Relaxed structures: amorphous As24Sb23Si11.5S35.7Te5.8

A learned potential made each cell by melting and quenching, and set its density. DFT then relaxed only the atoms.

A cell of the glass (As19S29Sb19Si9Te5), relaxed in r2SCAN-D3:
81
Lattice="13.3705 0 0 0 13.3705 0 0 0 13.3705" pbc="T T T"
S 5.964 4.325 0.112
As 2.963 5.672 0.188
Sb 8.852 1.424 0.302
Sb 5.372 6.788 0.56
Sb 1.601 8.919 0.641
Si 12.059 3.464 0.676
Sb 9.456 9.041 0.72
Sb 4.076 2.127 0.772
S 0.783 3.263 0.86
S 3.988 9.483 0.977
S 11.132 1.712 1.32
S 2.977 0.18 2.088
As 1.708 6.605 2.069
As 8.853 5.491 2.156
Te 11.536 5.478 2.242
As 0.704 11.093 2.729
S 5.065 2.581 2.96
S 5.47 6.649 2.984
S 7.626 12.336 3.074
S 12.687 9.365 3.287
Sb 3.365 10.547 3.255
Si 3.448 6.875 3.669
Si 3.727 1.132 3.83
As 8.019 4.136 4.026
S 10.957 12.445 4.01
Si 9.001 11.734 4.58
As 9.842 2.592 4.717
Sb 12.493 4.065 4.713
Si 11.486 10.498 4.667
Sb 7.108 0.739 4.756
S 3.141 8.652 4.798
S 2.104 1.976 4.914
S 9.52 9.67 4.906
S 3.15 5.288 5.044
Te 1.086 12.063 5.25
S 4.754 13.298 5.253
As 8.163 6.186 5.426
As 1.071 6.047 5.537
S 11.537 5.641 6.303
S 8.135 12.531 6.345
As 12.964 10.333 6.524
Si 9.574 5.071 6.924
S 6.393 5.899 6.88
As 9.045 2.798 7.047
Sb 3.176 2.08 7.147
S 11.303 0.176 7.368
S 1.059 2.998 8.101
Sb 0.891 5.493 8.126
As 3.578 11.254 8.164
As 2.063 13.201 8.246
As 12.429 11.881 8.408
Si 7.317 6.636 8.652
Sb 11.062 2.18 8.754
S 9.4 6.023 8.832
S 7.23 8.761 8.803
Te 3.528 5.757 9.012
Sb 1.787 9.435 9.048
Sb 10.217 10.493 9.17
S 6.019 13.027 9.663
S 7.207 2.641 10.336
As 4.759 11.241 10.329
S 6.383 5.964 10.421
Si 2.43 0.591 10.477
As 3.436 7.894 10.509
S 3.791 2.304 10.591
Sb 9.131 1.007 10.74
Sb 11.397 8.3 10.742
Si 5.681 1.314 10.946
Sb 6.935 8.328 11.239
S 0.531 1.129 11.32
Te 1.084 10.873 11.375
Sb 0.824 3.556 11.749
Sb 10.604 11.826 11.657
As 3.222 12.279 11.949
S 11.76 4.074 12.026
As 1.654 7.127 12.026
As 9.27 7.314 12.072
Te 8.113 11.18 12.761
S 5.779 0.651 12.987
As 11.784 9.761 12.995
Sb 8.396 4.238 13.139

A cell of the glass (As20S29Sb18Si9Te5), relaxed in r2SCAN-D3:
81
Lattice="13.359 0 0 0 13.359 0 0 0 13.359" pbc="T T T"
Sb 1.631 2.244 0.064
As 4.176 9.898 0.707
Sb 5.264 12.436 0.704
As 11.957 4.056 0.824
S 12.161 1.822 1.167
S 4.168 6.138 1.225
Si 3.856 4.054 1.526
As 6.26 8.963 1.602
Si 1.241 11.496 1.614
S 8.495 1.388 1.829
S 2.439 13.149 2.144
S 1.926 3.477 2.236
As 2.31 9.397 2.23
S 12.619 11.597 2.359
S 5.393 3.343 2.812
Sb 10.636 1.489 3.077
Te 12.336 7.332 3.078
S 9.704 10.11 3.353
Sb 6.061 10.844 3.531
S 10.512 3.879 3.613
Sb 12.083 9.898 4.131
As 3.518 10.18 4.244
Sb 1.533 6.648 4.334
As 4.75 0.223 4.701
Sb 2.314 12.594 4.689
Sb 4.024 2.825 4.826
Te 4.545 6.298 5.342
Si 8.867 10.219 5.294
Sb 8.861 3.423 5.434
As 0.58 4.35 5.358
S 6.959 9.344 5.38
S 8.584 5.856 5.859
S 8.918 12.256 6.069
S 1.107 8.269 6.193
S 10.208 9.333 6.722
As 5.829 2.98 6.772
Sb 12.042 5.479 6.832
As 11.029 3.025 6.912
Sb 3.408 8.67 6.998
S 12.336 12.26 7.044
Sb 5.23 12.732 7.234
Si 10.403 11.388 7.31
As 2.01 4.248 7.383
As 2.814 11.585 7.436
As 2.139 1.749 7.462
As 5.184 5.193 7.639
Si 7.422 5.899 7.634
As 4.478 1.685 8.374
S 7.559 7.826 8.59
S 8.657 1.389 8.908
As 0.106 4.565 8.917
S 3.06 7.148 9.124
Si 12.252 12.185 9.2
Sb 10.33 3.08 9.433
S 8.205 4.793 9.396
S 10.218 11.514 9.416
As 0.412 10.464 9.705
Sb 0.7 7.013 9.782
As 2.465 11.917 9.835
S 10.825 7.052 9.948
Sb 1.601 1.157 10.022
S 12.51 0.752 10.08
Si 8.725 6.813 10.057
S 6.779 12.559 10.509
Si 8.111 0.818 10.888
Sb 4.796 0.243 11.57
Te 3.771 8.941 11.68
S 8.225 7.27 12.043
S 9.836 0.449 12.126
S 7.277 2.421 12.059
As 0.046 4.003 12.147
As 0.246 9.872 12.12
Sb 3.611 6.122 12.15
As 0.936 6.274 12.442
Sb 10.698 7.361 12.454
Te 10.976 10.104 12.686
S 3.892 3.154 12.929
S 1.06 11.849 12.869
S 9.921 4.011 13.105
Te 7.302 10.63 13.211
Si 9.02 2.08 13.252

A cell of the glass (As19S29Sb19Si10Te4), relaxed in r2SCAN-D3:
81
Lattice="13.3474 0 0 0 13.3474 0 0 0 13.3474" pbc="T T T"
As 1.149 1.05 0.055
Si 3.638 3.433 0.338
S 10.327 5.748 0.277
Sb 10.029 13.191 0.413
S 7.651 0.393 0.636
S 5.567 6.991 0.606
S 3.308 1.337 0.78
S 7.633 9.797 0.872
S 4.119 10.298 0.931
Si 5.733 8.978 1.459
As 0.817 3.746 1.781
As 13.18 0.147 1.943
Sb 2.163 6.948 2.262
As 3.09 4.42 2.407
As 13.184 5.852 2.491
S 5.934 2.212 2.928
S 10.953 10.468 3.01
Sb 2.043 12.481 3.087
S 9.251 3.339 3.488
S 5.397 8.788 3.523
Sb 7.32 11.728 3.491
S 10.089 6.813 3.586
As 12.732 9.181 3.573
Sb 13.095 2.191 3.656
Si 7.242 3.305 4.199
S 9.178 13.106 4.429
S 6.977 5.401 4.451
Si 9.148 5.224 4.596
Si 5.213 1.485 4.824
Si 10.588 11.566 4.802
Sb 7.605 9.18 4.852
Te 4.986 12.348 4.999
As 1.688 0.911 5.103
As 0.032 5.647 5.125
Sb 0.767 10.88 5.139
S 3.382 2.405 5.364
Sb 2.587 6.361 5.368
Sb 11.543 7.596 5.48
S 12.322 12.556 5.504
S 6.782 2.28 6.037
S 9.928 10.186 6.29
Te 9.761 4.875 6.976
As 12.76 2.227 7.282
Te 6.227 9.184 7.327
Sb 12.769 4.88 7.691
S 0.09 8.411 7.79
Sb 2.502 7.852 7.882
As 8.122 12.728 7.919
Te 2.379 5.014 8.089
Sb 4.382 13.087 8.209
As 1.382 1.583 8.676
Sb 10.232 11.266 8.684
As 0.534 12.566 8.728
As 6.324 11.347 8.811
S 11.252 1.681 8.91
As 9.93 8.549 9.127
As 2.586 11.302 9.147
S 5.337 3.055 9.501
Sb 12.461 8.767 10.029
Sb 8.138 0.841 10.164
S 5.457 6.071 10.499
S 9.459 4.613 10.629
Sb 5.233 0.89 10.718
Sb 12.985 2.107 10.682
S 12.449 6.483 10.967
As 12.759 12.766 10.963
Si 4.789 4.177 11.19
S 5.603 9.273 11.226
S 9.373 8.176 11.319
As 3.103 11.946 11.432
As 9.239 12.096 11.386
Si 10.401 6.29 11.565
S 2.735 4.101 11.839
Si 4.853 7.422 11.987
S 2.763 7.977 11.988
Si 3.775 9.86 12.202
Sb 6.942 11.721 12.717
As 1.007 12.004 12.672
Sb 9.11 3.727 12.917
S 5.688 3.603 13.046
S 10.959 2.058 13.181

A cell of the glass (As20S29Sb18Si9Te5), relaxed in r2SCAN-D3:
81
Lattice="13.359 0 0 0 13.359 0 0 0 13.359" pbc="T T T"
As 8.917 8.717 0.27
Te 11.147 4.099 0.392
S 2.846 5.384 0.929
Si 2.251 3.353 0.976
Sb 6.478 9.65 0.992
S 3.82 1.955 1.198
As 7.376 12.864 1.194
As 11.289 0.344 1.601
S 2.473 9.148 1.558
S 13.13 6.928 1.665
S 1.175 12.671 1.849
Sb 9.538 2.332 1.855
As 9.646 11.919 1.889
Si 1.257 5.536 2.351
S 0.817 3.47 2.59
Sb 10.124 8.481 2.686
S 5.871 6.675 2.832
Si 1.045 8.23 2.834
S 9.256 6.18 2.981
Sb 2.366 10.982 3.237
Si 7.618 7.132 3.93
S 8.156 9.225 3.915
S 0.288 9.772 4.029
S 1.794 6.618 4.096
Sb 4.489 3.083 4.397
Sb 6.652 12.606 4.702
Te 4.076 0.303 4.801
S 6.846 3.179 4.821
S 4.411 9.281 4.859
Sb 4.777 6.907 5.084
S 10.229 3.698 5.702
S 10.906 7.186 5.926
S 7.125 6.766 5.959
S 10.803 10.641 6.062
S 0.178 3.694 6.61
Sb 6.116 10.493 6.648
Sb 8.43 0.219 6.773
Sb 11.655 2.048 6.818
As 3.777 3.736 6.891
As 1.845 2.212 7.036
Si 10.592 8.835 7.186
Sb 7.354 2.829 7.258
S 0.553 11.925 7.317
Sb 9.866 5.465 7.385
Sb 2.013 9.888 7.566
Si 12.064 11.035 7.754
As 4.959 1.815 7.892
As 4.09 11.432 8.075
As 4.464 7.632 8.239
S 8.809 8.796 8.297
S 12.246 9.065 8.568
As 7.121 12.36 8.674
Sb 12.195 5.138 9.056
S 10.993 12.266 9.125
Sb 2.416 6.115 9.166
S 1.805 2.275 9.329
Te 6.003 5.749 9.279
As 11.653 2.556 9.465
As 4.625 9.643 9.747
Sb 8.977 10.91 9.796
Si 3.887 2.565 9.855
As 9.327 2.647 10.205
As 2.193 9.76 10.276
As 4.092 4.772 10.832
S 10.645 6.096 10.824
S 1.704 7.697 10.932
S 4.357 0.959 11.23
Sb 7.615 7.242 11.342
As 9.479 0.552 11.576
Sb 13.276 12.176 11.608
Si 9.689 4.442 11.762
S 7.744 5.05 12.45
S 1.427 2.674 12.493
As 11.742 0.82 12.604
Te 5.207 7.828 12.64
Si 2.906 1.126 12.789
S 6.753 11.586 12.769
Te 12.332 9.912 12.979
As 9.913 10.882 13.008
As 7.949 1.497 13.237
As 2.127 12.278 13.217

A cell of the glass (As19S28Sb19Si9Te5), relaxed in r2SCAN-D3:
80
Lattice="13.3166 0 0 0 13.3166 0 0 0 13.3166" pbc="T T T"
Sb 8.831 0.611 0.486
S 1.528 10.481 0.512
As 3.613 12.998 0.643
S 12.513 12.915 0.768
As 12.214 4.15 0.904
Sb 5.284 1.761 1.009
S 8.932 2.946 1.257
S 4.247 5.51 1.328
S 10.477 10.119 1.275
As 5.256 11.344 1.376
Sb 3.505 9.395 1.837
Si 0.81 11.927 1.823
Si 11.404 11.808 2.233
As 10.68 6.085 2.543
S 2.297 13.304 2.509
S 6.711 0.948 2.826
S 5.94 8.435 2.94
Sb 12.586 2.503 2.963
As 1.56 6.36 3.07
S 9.97 13.067 3.21
S 13 11.229 3.533
As 12.726 7.222 3.721
Sb 5.637 12.216 3.841
Sb 7.88 10.194 4.031
As 0.935 4.343 4.163
As 10.877 4.314 4.245
Te 9.217 7.238 4.486
Si 5.251 8.289 4.916
As 2.447 2.642 5.206
Sb 8.29 4.688 5.215
S 5.018 6.187 5.249
S 3.423 9.348 5.312
As 12.625 5.548 5.569
Sb 10.459 12.908 5.725
S 9.778 10.655 5.856
S 6.836 9.174 6.06
Te 0.26 1.641 6.237
Te 7.982 0.914 6.504
Sb 4.137 0.224 6.841
As 1.626 12.699 6.807
Si 4.284 6.07 7.286
S 2.209 5.754 7.507
Sb 4.146 10.028 7.607
Sb 10.787 7.249 7.702
Sb 2.843 3.298 7.763
S 5.168 4.165 7.815
S 13.173 9.367 7.863
Sb 8.577 5.333 8.033
Te 10.411 3.227 8.342
S 4.939 7.683 8.452
As 6.669 11.728 8.947
S 11.95 12.456 8.89
As 8.473 0.141 9.006
As 9.67 9.415 8.963
Si 11.862 10.331 9.241
Sb 1.801 9.8 9.355
Sb 1.106 12.66 9.396
Sb 4.712 0.167 9.62
S 12.172 6.453 9.633
Sb 6.892 2.039 10.125
Si 11.424 4.581 10.194
S 13.059 3.288 10.765
As 7.202 8.361 10.814
As 9.624 8.455 11.245
As 6.893 10.773 11.237
S 12.514 10.074 11.283
S 4.812 4.815 11.434
Te 4.275 10.585 11.405
S 9.922 4.876 11.743
S 10.383 1.368 12.016
Sb 10.305 10.853 12.221
S 1.526 5.996 12.286
S 6.682 0.746 12.374
Si 0.563 4.106 12.563
As 4.105 8.322 12.73
Si 3.249 4.872 12.871
Si 10.406 3.235 13.041
S 2.28 2.948 13.094
As 6.513 8.091 13.154
Sb 6.339 5.42 13.291

A cell of the glass (As19S29Sb19Si10Te4), relaxed in r2SCAN-D3:
81
Lattice="13.3474 0 0 0 13.3474 0 0 0 13.3474" pbc="T T T"
As 0.545 7.394 0.045
S 4.385 9.712 0.237
Sb 12.264 0.081 0.257
As 4.725 3.448 0.482
As 10.153 11.688 0.498
As 2.364 4.179 0.91
S 10.836 2.003 1.008
As 2.893 13.123 0.975
S 10.194 8.104 1.161
As 0.151 9.738 1.39
S 7.659 5.256 1.566
Si 4.435 11.429 1.573
S 6.441 12.14 1.619
Si 11.141 9.957 1.706
Si 4.867 8.807 2.091
S 4.337 6.747 2.239
S 6.964 8.6 2.536
Si 6.427 6.569 2.704
S 0.313 11.736 2.822
Sb 3.275 1.583 2.903
S 6.677 2.334 2.982
Sb 12.645 6.328 3.188
As 1.097 8.296 3.163
Si 7.676 4.153 3.412
S 3.992 10.296 3.378
Sb 9.47 13.058 3.799
As 10.366 10.47 3.919
Sb 6.817 11.983 4.047
Te 0.734 1.343 4.142
Te 10.048 3.786 4.147
S 6.718 5.652 4.64
As 12.52 11.322 4.679
Sb 5.515 1.129 4.817
S 3.254 4.103 4.992
Sb 11.224 7.792 5.324
As 0.231 9.151 5.31
As 0.377 5.627 5.607
Sb 1.339 3.185 6.202
S 3.834 7.476 6.156
S 9.299 12.807 6.283
Sb 2.277 12.066 6.356
Sb 9.488 4.336 6.848
Sb 4.46 5.215 6.915
S 11.958 5.978 6.985
S 7.607 2.633 7.062
S 6.007 10.14 7.085
Sb 13.037 12.97 7.313
Sb 1.739 7.293 7.372
Si 9.158 1.224 7.47
S 10.906 2.49 7.585
Sb 3.177 1.05 7.834
Te 11.99 10.549 8.315
S 2.78 10.696 8.389
S 2.542 5.152 8.452
Si 4.849 11.171 8.582
S 8.697 8.712 8.742
S 5.196 13.271 8.689
Si 6.595 9.041 8.81
S 5.82 7.093 9.201
S 8.826 0.222 9.295
Te 1.049 0.658 9.584
Sb 8.198 6.594 9.894
S 5.78 10.343 10.309
Sb 7.555 1.953 10.526
Sb 0.201 8.081 10.844
As 11.164 6.927 10.905
Sb 12.684 10.794 11.013
As 0.687 4.417 11.227
As 3.127 1.983 11.323
S 9.406 3.5 11.256
S 11.497 0.763 11.363
As 4.454 4.043 11.423
As 10.099 10.628 11.637
S 7.923 7.58 12.138
As 2.605 5.669 12.25
Si 9.963 1.805 12.419
Si 9.924 8.345 12.367
S 8.109 0.767 12.598
As 1.227 2.575 12.77
Sb 12.158 5.43 12.89
As 4.613 1.073 13.032
